Ba8SbAs3H4 (I4mm)

This crystal was modelled from Ba2SbH (P4/nmm; itself a constructed crystal) by replacing 75% of the Sb by As in an ordered pattern.

How was it computed?
HSE06: hybrid DFT (VASP), gave the structure
r2SCAN: meta-GGA DFT (VASP), relaxed for itself

Computing times, on virtual CPUs of a shared Intel Xeon server
Method | k-points | One run
HSE06 (VASP) | 2×2×2 | 4.7 min on 8 CPUs
r2SCAN (VASP) | 4×4×4 | 5 min on 6 CPUs
mBEEF (VASP) | 4×4×4 | 10 min on 2 CPUs
RS-DDH (VASP) | 2×2×2 | 3.1 min on 8 CPUs
One run is the wall time to compute the 16-atom cell from scratch, at fixed geometry with those k-points, plus any analysis of its bands, orbitals and charges, which differs between methods. One run of RS-DDH (VASP) leaves out the run for its permittivity. Semilocal runs correct the energies, forces and stresses of HSE06 (VASP) for a coarse k-mesh, and a single run's time leaves them out.

Spin-orbit coupling is left out of the properties listed below, though the crystal holds Sb. The HSE06 k-mesh is coarse, which can put its gap about 0.05 eV off.

Where are the atoms?
{"space_group": "I4mm (No. 107)", "abc_angstrom": [7.1, 7.1, 18.738], "angles": [90, 90, 90], "sites": [["H", "4b", 0, 0.5, 0.294], ["H", "2a", 0, 0, 0.7054], ["H", "2a", 0, 0, 0.207], ["As", "4b", 0, 0.5, 0.1152], ["As", "2a", 0, 0, 0.3846], ["Sb", "2a", 0, 0, 0.8867], ["Ba", "8c", 0.2485, 0.2485, 0.2484], ["Ba", "4b", 0, 0.5, 0.4327], ["Ba", "2a", 0, 0, 0.5671], ["Ba", "2a", 0, 0, 0.0719]]}

What does the calculation predict?
Property | HSE06 | r2SCAN
Band gap (eV) | 1.28 | 1.00
Formation energy (eV/atom) | −1.008 | −1.077
Volume per atom (Å³) | 29.52 | 29.68

In HSE06 the gap is direct in this ordered cell; the valence edge is mainly As p and Sb p; the conduction edge is mainly Ba d. PBEsol in the program VASP disagrees on the band gap, giving 0.56 eV. Local-orbital PBEsol in the program SIESTA disagrees on the band gap, giving 0.67 eV.

What is known of its stability?
At 0 K, the machine-learned potential PET-MAD-S 1.6 finds no imaginary vibration in a supercell of 64 atoms. Its HSE06 energy of mixing from Ba2SbH and Ba2AsH in the P4/nmm structure is +6 meV/atom.